Relaxed structures: amorphous SiO2/HfO2 with an oxide layer of 75% Mg and 25% Cs

Each slab has the added oxide between SiO2 below and HfO2 above. Learned potentials melted, quenched and relaxed it. DFT then relaxed only its middle, for up to 12 steps.

A slab (Cs2Hf24Mg6O103Si24), relaxed in r2SCAN:
159
Lattice="10.5 0 0 0 10.5 0 0 0 29" pbc="T T F"
O 8.34 2.939 5.32
O 9.342 5.638 5.559
O 2.795 9.296 5.75
O 4.373 0.968 5.908
O 0.444 3.66 5.918
O 0.24 7.899 5.884
Si 9.357 4.074 6.006
O 2.63 5.498 6.025
O 7.881 7.636 6.281
O 5.598 9.187 6.33
O 5.832 3.13 6.449
Si 9.432 7.019 6.427
O 2.979 3.093 6.525
Si 4.148 9.952 6.456
Si 1.805 4.212 6.65
O 5.072 6.774 6.618
Si 1.552 8.604 6.623
Si 7.42 2.819 6.728
Si 4.413 2.364 6.756
Si 6.339 7.835 6.895
Si 3.541 6.37 7.073
O 8.438 3.956 7.404
O 2.469 7.542 7.488
O 0.802 9.751 7.487
O 7.462 1.465 7.662
O 9.897 6.681 7.967
O 3.784 10.035 8.048
O 1.189 4.68 8.107
O 4.423 2.023 8.345
O 3.766 5.393 8.348
O 6.7 7.83 8.472
Si 0.62 0.262 8.726
O 9.77 1.144 8.712
O 1.883 1.278 8.726
Si 3.447 0.871 8.91
Si 0.252 5.694 8.968
Si 8.202 1.289 9.116
O 7.668 2.658 9.885
Si 3.302 5.848 9.851
O 1.666 6.245 9.86
Si 6.032 7.626 9.997
O 0.707 9.8 10.019
O 9.604 5.397 10.074
O 4.543 6.929 10.126
O 7.996 0.122 10.221
O 3.602 0.357 10.41
O 5.679 9.101 10.605
O 7.21 6.738 10.803
O 9.427 7.975 10.831
O 3.549 4.637 10.911
O 5.773 1.279 11.058
Si 8.836 6.475 11.069
Si 4.946 10.413 11.209
Si 6.817 2.478 11.268
Si 10.499 9.132 11.282
O 5.995 3.767 11.797
Si 8.197 0.258 11.887
O 9.745 10.322 12.113
Si 4.442 4.223 12.221
O 7.947 1.86 12.293
O 0.958 8.39 12.32
O 9.356 5.915 12.553
O 7.221 9.851 12.716
O 4.377 10.307 12.7
O 4.721 5.643 13.01
O 3.73 3.13 13.127
O 3.442 8.035 13.573
Mg 2.394 1.892 13.703
O 0.542 2.577 13.712
Mg 10.385 4.405 13.757
Hf 0.024 7.385 13.75
Si 3.624 9.62 13.927
Si 4.37 6.792 14.078
Mg 7.221 8.712 14.169
O 2.258 10.435 14.252
O 0.878 5.836 14.633
O 5.75 7.475 14.615
O 8.814 7.729 14.597
Cs 6.925 4.707 15.21
O 4.564 9.873 15.222
Si 0.202 2.228 15.282
O 3.587 6.146 15.331
O 0.98 8.299 15.282
O 9.93 0.817 15.64
O 9.934 3.575 15.752
O 1.679 1.814 15.897
O 7.228 9.263 16.21
Hf 1.208 10.143 16.171
Hf 1.963 6.772 16.284
Mg 8.752 7.865 16.518
Hf 5.391 8.591 16.511
Mg 8.436 0.365 16.944
O 2.74 8.752 17.012
Cs 4.292 2.256 17.249
O 10.061 9.226 17.168
O 5.6 6.771 17.27
O 8.581 6.095 17.432
Mg 9.883 4.46 17.504
O 0.769 5.831 17.636
O 8.036 2.251 17.684
O 3.167 6.148 17.957
O 1.418 0.217 18.246
O 5.012 9.583 18.276
O 8.173 9.863 18.703
O 1.226 3.588 19.035
Hf 4.948 6.169 19.023
Hf 2.965 9.318 19.007
O 6.411 4.638 19.076
Hf 10.203 9.357 19.144
Hf 1.919 5.568 19.331
Hf 8.018 6.151 19.3
O 1.328 8.148 19.347
Hf 7.358 2.846 19.358
O 6.513 7.492 19.617
O 6.327 1.15 19.722
Hf 1.417 1.777 19.73
Hf 6.529 9.673 19.653
O 8.945 4.285 19.763
O 3.253 0.767 19.854
O 3.701 4.605 19.857
O 3.904 7.739 19.927
O 9.24 7.681 19.887
O 10.135 0.799 19.963
O 2.508 2.528 21.494
O 7.759 2.528 21.484
O 2.509 6.027 21.495
O 7.76 6.027 21.484
O 2.508 9.53 21.495
O 7.758 9.529 21.485
O 5.034 2.523 21.689
O 10.286 2.525 21.684
O 5.034 6.023 21.688
O 10.287 6.025 21.683
O 5.033 9.524 21.689
O 10.285 9.523 21.686
Hf 3.92 0.774 21.981
Hf 9.173 0.774 21.969
Hf 3.92 4.273 21.981
Hf 9.172 4.274 21.969
Hf 3.922 7.773 21.98
Hf 9.173 7.773 21.969
Hf 1.255 2.523 23.077
Hf 6.51 2.523 23.071
Hf 1.255 6.023 23.076
Hf 6.509 6.022 23.07
Hf 1.256 9.523 23.077
Hf 6.51 9.522 23.071
O 7.803 0.776 23.441
O 7.802 4.276 23.439
O 7.802 7.775 23.439
O 0.109 0.774 23.497
O 2.55 0.777 23.454
O 5.363 0.773 23.502
O 0.108 4.275 23.498
O 2.55 4.274 23.453
O 5.362 4.273 23.502
O 0.108 7.772 23.499
O 2.55 7.776 23.451
O 5.362 7.772 23.502

A slab (Cs2Hf24Mg6O103Si24), relaxed in r2SCAN:
159
Lattice="10.5 0 0 0 10.5 0 0 0 28" pbc="T T F"
O 6.88 1.986 5.074
O 9.453 3.037 5.063
O 0.9 5.006 5.167
O 8.8 5.603 5.288
O 7.811 8.13 5.309
O 8.746 0.333 5.447
O 3.539 5.602 5.465
Si 8.409 1.913 5.649
O 6.226 5.941 5.567
O 4.389 0.881 5.726
Si 9.922 4.499 5.683
O 1.839 7.519 5.678
O 4.967 3.49 5.772
Si 2.026 5.938 5.931
Si 7.684 6.596 5.91
Si 5.539 1.998 5.996
O 10.185 8.838 5.996
O 2.057 10.131 5.978
Si 4.941 5.082 6.083
Si 8.664 9.329 6.057
Si 1.22 8.806 6.42
Si 3.386 0.126 6.767
O 8.416 2.32 7.221
O 10.035 4.465 7.312
O 5.978 1.661 7.542
O 1.813 5.718 7.531
O 7.998 6.759 7.524
O 3.985 9.291 7.453
O 8.048 9.364 7.577
O 4.933 5.23 7.687
O 3.024 1.074 8.011
O 1.264 8.725 8.042
O 1.68 3.224 8.109
Si 0.859 4.606 8.226
O 5.887 7.891 8.236
Si 7.259 2.281 8.336
Si 7.469 8.053 8.377
Si 4.512 8.521 8.754
Si 2.824 2.404 8.867
O 6.786 3.742 8.851
Si 5.284 4.35 8.989
O 4.213 3.157 9.052
O 9.764 10.187 9.166
Si 0.579 9.259 9.376
O 7.826 1.503 9.616
O 0.394 4.787 9.762
O 3.697 7.626 9.84
O 7.851 8.04 9.934
O 5.088 9.472 10.038
O 1.565 10.202 10.224
Si 8.989 0.603 10.257
O 0.175 7.979 10.256
O 2.295 2.14 10.366
O 5.23 5.126 10.397
O 10.181 1.481 10.938
O 2.618 5.303 10.866
Si 1.266 1.109 11.017
Si 1.095 4.872 11.243
Si 4.574 8.361 11.237
Si 7.718 8.67 11.428
O 8.216 10.224 11.381
Si 4.086 5.4 11.532
Si 10.472 7.623 11.805
O 0.27 6.075 12.02
O 4.398 6.899 12.12
O 6.228 8.48 12.067
O 3.544 9.293 12.148
O 1.064 3.689 12.292
O 8.921 7.901 12.287
O 1.746 0.69 12.501
O 1.025 8.465 12.728
O 4.162 4.495 12.863
Cs 8.159 4.489 12.863
Si 2.169 9.631 12.893
Cs 4.995 1.387 13.689
Mg 2.345 4.003 13.743
O 10.137 10.408 14.086
Mg 4.402 6.091 14.227
Mg 6.185 8.14 14.251
Mg 8.447 0.604 14.418
O 2.354 9.93 14.462
Mg 1.082 1.004 14.637
O 7.601 2.32 14.602
O 6.421 6.207 14.719
O 7.232 9.635 14.748
O 2.565 5.618 14.832
O 4.271 8.045 14.772
Mg 10.182 8.722 14.923
O 2.269 2.527 14.957
Hf 2.935 8.724 15.978
O 1.054 7.831 16.156
O 8.953 8.143 16.302
O 8.438 4.407 16.379
O 8.716 0.746 16.481
Hf 7.479 2.529 16.537
O 6.142 0.843 16.633
O 0.939 0.938 16.634
O 5.905 4.121 16.562
O 0.56 4.277 16.569
Hf 1.826 5.889 16.642
Hf 7.063 5.866 16.6
O 6.302 7.848 16.784
Hf 7.472 9.588 16.804
Hf 1.917 2.704 16.931
O 3.371 7.125 17.263
O 3.869 9.657 17.443
O 2.997 4.518 17.496
O 3.658 2.193 17.805
Hf 10.049 0.776 18.108
Hf 9.712 4.44 18.097
O 8.621 6.205 18.136
Hf 9.997 7.93 18.099
Hf 4.948 0.753 18.176
O 8.831 2.595 18.157
Hf 4.773 4.038 18.186
Hf 4.939 7.87 18.208
O 8.768 9.566 18.41
O 5.76 5.942 18.485
O 0.712 6.128 18.507
O 0.774 9.495 18.624
O 0.813 2.55 18.669
O 6.074 2.509 18.673
O 6.107 9.556 18.671
O 4.859 0.79 20.282
O 10.108 0.787 20.279
O 4.858 4.287 20.283
O 10.107 4.283 20.275
O 4.858 7.788 20.282
O 10.105 7.786 20.275
O 2.138 0.786 20.473
O 7.388 0.792 20.477
O 2.138 4.289 20.47
O 7.386 4.29 20.476
O 2.137 7.787 20.475
O 7.387 7.791 20.482
Hf 1.023 2.537 20.756
Hf 6.272 2.54 20.766
Hf 1.025 6.036 20.757
Hf 6.275 6.04 20.767
Hf 1.025 9.537 20.758
Hf 6.276 9.541 20.765
Hf 3.611 0.787 21.865
Hf 8.862 0.789 21.865
Hf 3.608 4.287 21.866
Hf 8.863 4.287 21.863
Hf 3.611 7.786 21.867
Hf 8.865 7.787 21.866
O 4.908 2.537 22.242
O 10.16 2.538 22.235
O 4.909 6.039 22.241
O 10.161 6.035 22.232
O 4.909 9.537 22.238
O 10.161 9.533 22.234
O 2.466 2.54 22.282
O 7.717 2.541 22.29
O 2.466 6.037 22.287
O 7.719 6.038 22.293
O 2.466 9.538 22.288
O 7.719 9.543 22.292

A slab (Cs2Hf24Mg6O103Si24), relaxed in r2SCAN:
159
Lattice="10.5 0 0 0 10.5 0 0 0 29" pbc="T T F"
O 8.882 0.385 5.159
O 0.942 1.291 5.252
O 3.593 0.827 5.386
O 0.524 9.231 5.381
O 6.196 0.616 5.471
O 0.556 6.672 5.613
Si 10.387 0.167 5.739
O 2.601 3.229 5.894
Si 7.65 1.052 6.004
Si 2.325 1.642 5.995
O 7.774 2.646 5.952
O 9.667 4.363 6.11
O 2.803 8.039 6.118
Si 1.197 8.036 6.234
O 5.389 7.23 6.301
Si 4.857 0.524 6.369
O 7.023 5.058 6.375
Si 8.195 3.984 6.731
O 4.294 5.002 6.705
Si 0.125 5.529 6.679
Si 5.708 5.776 6.962
Si 4.173 8.086 6.978
Si 2.924 4.26 7.109
O 4.696 9.592 7.071
O 10.269 0.291 7.349
O 1.544 5.079 7.339
O 7.701 0.554 7.556
O 2.305 1.253 7.598
O 4.858 1.587 7.627
O 9.619 6.216 7.773
O 0.794 8.129 7.831
O 8.339 3.732 8.327
O 8.791 8.791 8.253
Si 8.999 10.402 8.259
Si 3.509 1.893 8.505
O 3.242 3.494 8.514
O 3.883 7.493 8.472
Si 9.894 7.629 8.51
O 5.988 5.991 8.55
Si 9.115 2.687 9.409
O 8.983 1.015 9.482
Si 4.874 6.682 9.491
O 0.244 2.877 9.65
O 3.616 1.516 10.056
O 9.946 7.603 10.079
O 4.084 5.613 10.392
O 5.662 7.66 10.53
O 8.836 3.098 11.004
O 1.492 6.116 11.046
O 4.692 9.967 11.047
Mg 0.979 7.909 11.11
Si 10.499 2.844 11.307
Si 3.921 0.826 11.488
Si 2.972 6.052 11.529
Cs 8.068 5.934 11.587
Si 4.781 8.479 11.644
O 3.322 7.734 11.709
O 0.081 1.36 11.998
O 2.499 0.369 12.107
O 0.817 3.834 12.198
Cs 7.602 0.471 12.405
O 0.418 9.266 12.376
O 4.783 1.591 12.598
Si 1.022 0.244 12.685
O 3.233 5.253 12.902
O 5.505 8.491 13.063
Hf 1.626 4.114 14.018
Mg 10.251 8.891 14.174
O 0.933 0.264 14.341
O 2.874 2.626 14.363
O 5.683 3.891 14.419
O 8.091 5.356 14.449
Mg 4.467 5.659 14.397
Hf 4.647 1.85 14.661
O 0.694 6.148 14.675
O 8.56 9.393 14.741
O 0.032 3.224 14.795
O 3.368 7.445 14.899
Hf 4.966 8.776 14.976
O 3.431 10.246 14.99
O 5.926 0.153 15.06
Si 7.11 4.301 15.119
O 5.809 6.836 15.275
O 1.238 8.494 15.338
O 7.902 2.858 15.367
O 2.825 5.117 15.486
Si 1.951 6.872 15.51
Si 1.901 10.015 15.485
Mg 9.396 6.062 15.716
Si 9.474 3.03 15.968
Hf 7.743 9.654 16.445
O 4.672 2.665 16.625
O 6.853 4.671 16.747
O 9.459 4.426 16.849
O 9.545 1.756 16.923
O 8.283 7.51 16.942
O 5.812 8.744 16.963
O 1.775 10.331 17.031
O 1.716 6.665 17.113
Hf 3.38 4.148 17.154
Hf 6.185 6.594 17.225
O 1.784 3 17.314
Mg 6.489 2.646 17.36
O 7.025 0.777 17.635
O 4.55 5.702 17.701
O 9.201 9.79 17.855
Mg 5.67 10.04 18.456
Hf 8.945 1.218 18.758
Hf 8.709 4.613 18.807
Hf 8.942 8.008 18.914
O 10.063 6.105 18.968
Hf 1.789 9.906 18.972
O 7.407 2.937 19.116
O 7.325 6.298 19.122
Hf 1.571 6.633 19.059
O 3.027 8.179 19.117
O 3.021 1.097 19.17
Hf 1.445 2.61 19.163
O 10.002 3.14 19.213
O 2.612 4.588 19.162
O 0.443 8.378 19.314
O 0.385 0.806 19.391
O 7.241 9.292 19.381
O 4.924 9.906 20.3
O 4.906 2.876 20.403
O 4.884 6.343 20.489
O 8.327 1.052 20.838
O 8.337 4.614 20.904
O 8.454 7.901 20.923
Hf 3.934 1.135 21.02
O 2.445 2.827 21.032
Hf 3.912 4.613 20.975
O 2.428 6.401 21
Hf 3.94 8.1 21.009
O 2.497 9.849 21.044
Hf 6.851 2.835 21.279
Hf 6.85 6.339 21.278
Hf 6.851 9.836 21.282
O 5.961 1.086 21.904
O 10.436 2.826 21.935
O 5.962 4.586 21.897
O 10.435 6.332 21.938
O 5.96 8.086 21.905
O 10.435 9.83 21.947
Hf 9.374 4.585 22.639
Hf 9.373 8.084 22.647
Hf 9.373 1.084 22.651
O 3.013 1.082 22.825
O 3.015 4.586 22.823
O 3.017 8.084 22.835
Hf 1.687 2.831 22.872
Hf 1.688 6.333 22.873
Hf 1.688 9.83 22.877
O 8.159 2.834 22.998
O 8.157 6.328 22.994
O 8.156 9.83 23.004
O 0.647 1.084 23.72
O 0.648 4.579 23.711
O 0.646 8.079 23.719

A slab (Cs2Hf24Mg6O103Si24), relaxed in r2SCAN:
159
Lattice="10.5 0 0 0 10.5 0 0 0 29" pbc="T T F"
O 8.595 2.858 5.464
O 0.786 3.398 5.64
O 10.207 0.818 5.729
O 5.875 2.416 5.786
O 2.65 5.409 5.803
O 3.262 2.797 5.939
O 3.583 8.041 6.012
O 1.741 9.798 6.005
Si 10.053 2.413 6.066
O 4.184 0.282 6.225
Si 2.167 3.931 6.344
Si 7.246 3.088 6.365
O 9.866 8.601 6.423
Si 4.482 1.883 6.47
Si 0.245 10.005 6.539
O 7.181 4.684 6.648
O 5.073 6.066 6.577
Si 3.532 6.531 6.616
O 7.477 7.368 6.614
Si 3.209 9.513 6.6
Si 6.567 6.095 7.151
Si 8.673 8.107 7.447
O 10.048 2.59 7.677
O 7.49 2.323 7.774
O 2.063 4.099 7.978
O 4.572 2.184 8.059
O 2.935 6.519 8.137
O 0.291 10.341 8.129
O 3.147 9.309 8.202
O 8.343 9.506 8.241
Si 8.811 2.454 8.697
O 8.938 7.068 8.716
O 6.499 6.269 8.772
Si 2.335 5.307 9.049
Si 9.527 10.202 9.139
O 8.907 4.011 9.303
O 0.718 5.623 9.325
O 8.994 1.198 9.644
Cs 1.954 1.791 9.601
Si 9.608 5.507 9.551
O 4.881 8.035 9.697
Si 3.564 8.941 9.683
Si 5.899 6.878 10.141
O 2.316 8.151 10.324
O 9.92 9.438 10.435
Cs 5.807 2.551 10.484
O 2.985 4.876 10.464
O 3.806 10.227 10.658
Mg 9.088 7.809 10.755
O 9.203 5.901 11.011
O 5.224 5.766 11.115
O 7.028 7.607 11.054
Si 3.786 5.432 11.832
Si 2.054 7.924 11.893
O 0.537 7.413 11.95
Si 3.438 0.031 12.236
O 2.648 1.385 12.425
O 3.056 6.762 12.386
O 7.275 9.594 12.575
Si 7.113 7.976 12.691
O 2.472 9.266 12.74
O 8.649 7.469 12.941
O 4.871 0.157 12.988
O 3.844 4.448 13.101
Si 10.103 6.752 13.12
O 7.114 1.663 13.274
Si 6.461 0.227 13.38
O 10.305 5.177 13.454
O 5.958 7.515 13.632
Mg 2.648 2.324 14.062
O 0.285 7.505 14.399
Mg 8.069 2.129 14.845
O 10.175 2.158 14.883
O 4.442 2.532 15.046
O 6.453 10.328 14.976
Hf 10.457 4.195 15.127
O 1.967 3.749 15.346
Hf 4.188 4.576 15.26
Mg 5.031 7.842 15.303
O 3.835 9.393 15.334
Mg 1.894 9.54 15.288
O 8.388 3.946 15.364
O 6.039 5.181 15.412
O 2.36 1.078 15.639
O 8.393 6.523 15.621
O 0.062 10.069 15.556
Hf 4.441 0.658 15.903
Si 7.543 5.206 15.988
O 3.595 6.511 15.968
Si 10.255 1.021 16.087
Hf 10.168 7.328 16.223
O 8.664 1.018 16.638
O 1.521 8.039 16.699
O 0.084 5.37 16.752
Hf 7.385 9.765 16.756
O 6.171 8.202 16.932
O 6 0.67 17.232
Hf 2.367 2.615 17.201
O 3.914 4.101 17.225
Si 2.82 7.251 17.251
O 9.081 8.622 17.281
O 0.378 1.786 17.438
O 7.541 4.916 17.593
O 3.769 1.387 17.799
O 3.779 8.313 17.964
O 2.305 6.164 18.359
Mg 0.635 5.035 18.727
O 7.313 9.637 18.819
O 2.003 3.624 18.915
Hf 5.502 8.281 18.907
Hf 5.469 1.416 19.042
Hf 9.201 1.663 19.015
O 7.363 2.123 18.983
Hf 3.69 4.815 19.147
Hf 8.876 8.521 19.273
Hf 8.099 5.308 19.398
O 9.811 6.49 19.447
O 7.317 7.095 19.411
O 9.741 3.533 19.532
O 4.901 3.268 19.713
O 4.819 6.479 19.658
O 4.995 10.119 19.742
O 9.859 10.281 19.66
O 3.49 1.458 21.341
O 8.74 1.464 21.335
O 3.486 4.962 21.339
O 8.735 4.963 21.336
O 3.488 8.462 21.342
O 8.738 8.455 21.339
O 0.765 1.457 21.537
O 6.017 1.458 21.528
O 0.763 4.958 21.541
O 6.013 4.958 21.529
O 0.765 8.452 21.54
O 6.015 8.459 21.53
Hf 4.899 3.207 21.82
Hf 10.151 3.207 21.823
Hf 4.899 6.708 21.819
Hf 10.149 6.705 21.829
Hf 4.899 10.208 21.823
Hf 10.152 10.205 21.822
Hf 2.236 1.455 22.927
Hf 7.486 1.458 22.918
Hf 2.237 4.956 22.927
Hf 7.483 4.957 22.92
Hf 2.237 8.454 22.929
Hf 7.484 8.457 22.921
O 3.53 3.207 23.293
O 6.336 3.208 23.346
O 8.778 3.21 23.291
O 3.533 6.708 23.295
O 6.337 6.708 23.344
O 8.778 6.707 23.3
O 3.53 10.21 23.298
O 6.338 10.208 23.347
O 8.778 10.211 23.289
O 1.088 3.206 23.353
O 1.09 6.705 23.359
O 1.088 10.204 23.352

A slab (Cs2Hf24Mg6O103Si24), relaxed in r2SCAN:
159
Lattice="10.5 0 0 0 10.5 0 0 0 29" pbc="T T F"
O 2.804 2.815 5.435
O 8.186 3.61 5.416
O 4.209 0.537 5.646
O 5.684 2.677 5.583
O 9.304 6.249 5.673
O 7.726 0.898 5.8
O 0.268 4.088 5.756
O 0.856 7.983 5.858
Si 4.201 2.12 6.008
Si 7.235 2.443 6.091
Si 9.264 4.665 6.09
O 8.827 8.846 6.099
O 6.186 9.282 6.079
O 3.549 8.567 6.166
Si 1.425 3.113 6.327
Si 9.853 7.605 6.409
Si 4.667 9.713 6.467
Si 7.643 9.903 6.492
O 0.707 1.694 6.721
Si 2.077 8.446 6.841
O 1.689 9.894 7.446
O 4.124 2.274 7.614
O 8.797 4.752 7.644
O 7.365 2.613 7.713
O 1.978 3.761 7.712
Si 0.971 0.713 8.004
O 10.065 7.369 8.036
O 2.145 7.383 8.074
O 4.688 10.034 8.055
O 7.71 10.076 8.103
Si 2.926 2.761 8.581
Si 7.881 3.848 8.631
O 10.11 0.345 8.766
O 1.993 1.491 9.011
Si 0.854 7.152 9.039
Si 8.684 10.272 9.371
O 6.857 4.693 9.546
O 0.783 5.547 9.479
O 9.177 3.482 9.619
Si 4.556 9.678 9.641
O 3.488 3.586 9.844
O 4.125 8.094 9.993
Si 10.119 4.686 10.204
O 6.07 9.739 10.209
O 0.92 8.151 10.279
O 8.486 8.939 10.313
O 3.528 0.023 10.483
O 8.308 0.899 10.498
O 9.067 5.857 10.609
O 6.854 7.094 10.599
Si 7.478 5.645 10.734
Si 6.92 8.688 11.085
Mg 2.045 9.496 11.062
O 4.087 5.85 11.233
Si 3.834 4.25 11.253
O 0.233 4.028 11.542
Si 4.28 7.447 11.469
O 5.166 3.585 11.881
Si 8.371 0.46 12.057
O 7.352 4.922 12.196
O 5.559 8.147 12.241
O 2.715 3.838 12.358
O 3.022 7.94 12.435
O 7.434 9.6 12.465
O 9.789 0.232 12.711
Cs 9.9 7.739 12.724
O 7.601 1.674 12.8
Si 1.196 4.121 12.803
Si 6.074 4.324 12.988
O 1.927 10.127 13.037
O 1.137 5.52 13.599
Mg 0.686 0.885 13.746
O 5.409 5.58 13.741
Si 2.841 8.981 13.71
O 0.758 2.903 13.818
Mg 6.015 9.341 14.044
O 6.298 3.233 14.178
Si 7.25 1.93 14.332
O 4.139 9.525 14.433
O 1.946 8.2 14.879
Cs 3.741 1.989 14.971
O 6.639 0.646 15.122
O 8.503 2.335 15.293
Hf 1.674 6.169 15.427
Hf 5.445 6.148 15.611
Hf 10.318 3.049 15.68
O 3.498 5.769 15.808
O 6.257 8.009 15.77
O 0.809 1.286 15.886
O 0.495 4.785 16.167
O 6.691 4.823 16.298
Mg 2.331 8.79 16.745
Mg 7.652 0.905 16.913
O 1.161 7.186 17.178
O 4.145 9.158 17.526
O 9.374 10.259 17.512
O 9.951 2.762 17.638
O 4.508 3.081 17.65
O 5.284 6.397 17.819
Hf 6.043 8.433 17.756
Hf 0.511 0.971 17.916
Hf 6.195 4.084 18.029
O 7.376 2.44 18.168
O 1.81 9.995 18.209
O 6.919 10.152 18.31
O 1.791 2.166 18.845
O 7.702 7.806 18.755
O 2.458 5.11 19.013
Hf 0.968 6.505 19.01
Hf 8.671 9.555 19.205
Hf 3.464 2.923 19.288
Hf 8.928 3.116 19.292
O 7.604 4.656 19.346
Hf 3.464 9.743 19.324
Hf 3.998 6.354 19.362
O 2.461 7.749 19.507
Mg 8.497 6.304 19.599
O 4.33 1.064 19.747
O 9.781 1.078 19.748
O 10.152 4.889 19.71
O 4.908 4.554 19.832
O 10.078 7.956 19.758
O 4.968 8.232 19.795
O 3.604 6.365 21.45
O 3.599 2.859 21.451
O 8.85 2.867 21.454
O 8.852 6.364 21.455
O 3.602 9.87 21.454
O 8.854 9.864 21.455
O 6.128 2.862 21.648
O 0.88 6.363 21.644
O 6.132 9.864 21.645
O 0.877 2.865 21.65
O 6.13 6.365 21.651
O 0.879 9.864 21.652
Hf 5.013 1.113 21.938
Hf 10.265 1.113 21.938
Hf 5.017 4.613 21.934
Hf 10.264 4.614 21.938
Hf 5.018 8.115 21.936
Hf 10.266 8.113 21.939
Hf 2.351 2.862 23.037
Hf 7.598 2.863 23.038
Hf 2.352 6.362 23.033
Hf 7.602 6.363 23.041
Hf 2.352 9.863 23.039
Hf 7.601 9.864 23.038
O 3.644 1.115 23.414
O 8.893 1.116 23.409
O 3.646 4.613 23.404
O 8.895 4.615 23.413
O 3.646 8.115 23.405
O 8.896 8.113 23.411
O 1.203 1.114 23.465
O 6.452 1.113 23.464
O 1.205 4.616 23.463
O 6.454 4.613 23.463
O 1.205 8.111 23.464
O 6.455 8.117 23.466

A slab (Cs2Hf24Mg6O103Si24), relaxed in r2SCAN:
159
Lattice="10.5 0 0 0 10.5 0 0 0 29" pbc="T T F"
O 7.322 1.73 5.411
O 6.641 9.567 5.491
O 9.236 10.458 5.52
O 0.609 8.67 5.636
O 7.77 4.581 5.729
O 7.495 7.1 5.677
O 1.306 0.767 5.88
O 10.034 6.24 5.942
Si 7.697 0.242 5.963
O 2.22 6.694 6.137
O 4.83 7.526 6.079
Si 6.352 8.117 6.223
Si 0.179 10.134 6.174
Si 7.357 3.101 6.318
Si 8.454 5.959 6.319
O 3.028 2.708 6.35
O 4.219 4.967 6.439
Si 0.727 7.261 6.437
Si 3.73 6.478 6.703
O 5.844 3.1 6.935
Si 1.938 1.7 7.052
Si 4.263 3.494 7.106
O 8.655 2.882 7.246
O 7.672 0.173 7.598
O 6.643 8.289 7.806
O 0.143 10.117 7.805
O 0.671 2.4 7.853
O 8.443 6.073 7.952
O 0.541 7.594 8.037
O 2.887 0.908 8.138
O 3.634 6.554 8.301
Si 9.725 2.888 8.434
Si 7.491 9.409 8.606
O 3.903 3.24 8.698
Si 0.024 8.908 8.885
O 10.012 4.357 9.068
O 8.889 8.779 9.078
Si 3.493 1.797 9.431
Si 9.104 5.647 9.381
O 9.102 2.002 9.64
Si 3.744 7.176 9.783
O 6.665 9.923 9.838
O 2.837 8.507 10.076
O 4.88 1.295 10.221
O 10.158 6.624 10.154
O 5.211 7.682 10.326
O 0.517 9.404 10.294
O 2.302 1.79 10.543
O 7.997 5.288 10.551
O 3.193 6.029 10.782
Si 6.117 0.462 10.895
Si 8.959 1.945 11.247
Si 1.731 8.881 11.21
O 7.448 1.235 11.51
Si 0.359 6.201 11.59
O 1.061 4.804 11.687
O 10.332 1.215 11.774
Si 1.515 1.271 11.91
Si 5.355 8.261 11.852
O 8.893 3.353 12.043
O 1.191 7.572 12.005
O 5.514 9.893 12.017
Si 8.449 4.913 12.096
O 2.007 10.181 12.141
O 5.028 5.348 12.402
Si 3.582 6.098 12.357
O 9.535 6.036 12.573
O 6.569 7.493 12.623
O 3.986 7.741 12.63
O 1.93 2.129 13.175
O 7.366 5.028 13.29
Mg 1.518 4.031 13.396
Si 6.128 6.053 13.359
O 2.764 5.63 13.635
Cs 9.184 9.012 13.569
Cs 4.556 0.69 14.68
O 5.525 6.381 14.804
O 0.584 4.184 15.111
Mg 3.509 6.902 15.122
O 0.975 7.554 15.07
O 3.465 8.684 15.947
Hf 0.86 5.927 16.047
O 7.764 8.569 15.967
Mg 1.524 9.076 16.177
Mg 6.419 7.238 16.272
Mg 0.704 2.782 16.463
O 2.691 5.888 16.599
O 10.485 9.258 17.305
O 10.463 1.216 17.367
O 2.399 0.029 17.576
O 2.208 3.154 17.656
O 10.239 6.51 17.669
O 5.033 7.207 17.68
Hf 8.634 8.656 17.701
O 7.546 3.525 17.82
O 7.592 6.683 17.756
O 4.994 0.076 17.867
O 7.925 0.079 17.939
O 4.754 3.269 17.855
O 10.09 3.674 17.873
Hf 3.845 8.852 17.94
Mg 3.508 4.887 18.09
Hf 3.52 1.669 18.313
Hf 8.736 1.888 18.251
Hf 8.685 5.134 18.388
O 2.125 8.323 18.847
Hf 0.731 10.448 18.907
O 1.959 5.227 19.336
Hf 0.989 3.439 19.399
Hf 6.06 3.476 19.378
Hf 0.83 6.941 19.445
Hf 6.116 6.908 19.406
O 7.3 8.629 19.377
Hf 6.334 10.445 19.426
O 2.001 1.603 19.63
O 7.255 1.773 19.684
O 4.761 5.227 19.748
O 9.975 1.671 19.821
O 7.274 5.181 19.791
O 4.804 8.727 19.828
O 10.108 8.692 19.765
O 4.757 1.7 19.9
O 9.991 5.213 19.925
O 0.673 3.445 21.508
O 5.922 3.45 21.501
O 5.923 6.947 21.499
O 0.675 6.951 21.507
O 0.675 10.447 21.511
O 5.924 10.447 21.501
O 3.393 3.448 21.693
O 8.647 3.449 21.701
O 3.397 6.949 21.701
O 8.646 6.951 21.695
O 8.649 10.448 21.701
O 3.396 10.451 21.694
Hf 4.512 1.7 21.98
Hf 9.764 1.699 21.992
Hf 4.51 5.198 21.982
Hf 9.76 5.202 21.986
Hf 4.513 8.7 21.98
Hf 9.765 8.699 21.991
Hf 1.926 3.447 23.09
Hf 7.173 3.448 23.087
Hf 1.926 6.948 23.091
Hf 7.173 6.948 23.086
Hf 1.931 10.448 23.092
Hf 7.176 10.447 23.087
O 0.632 1.7 23.468
O 3.076 1.699 23.509
O 5.88 1.701 23.454
O 8.321 1.698 23.513
O 0.629 5.203 23.459
O 3.071 5.194 23.511
O 5.876 5.199 23.458
O 8.319 5.201 23.51
O 0.634 8.697 23.466
O 3.077 8.702 23.51
O 5.881 8.7 23.455
O 8.322 8.696 23.514
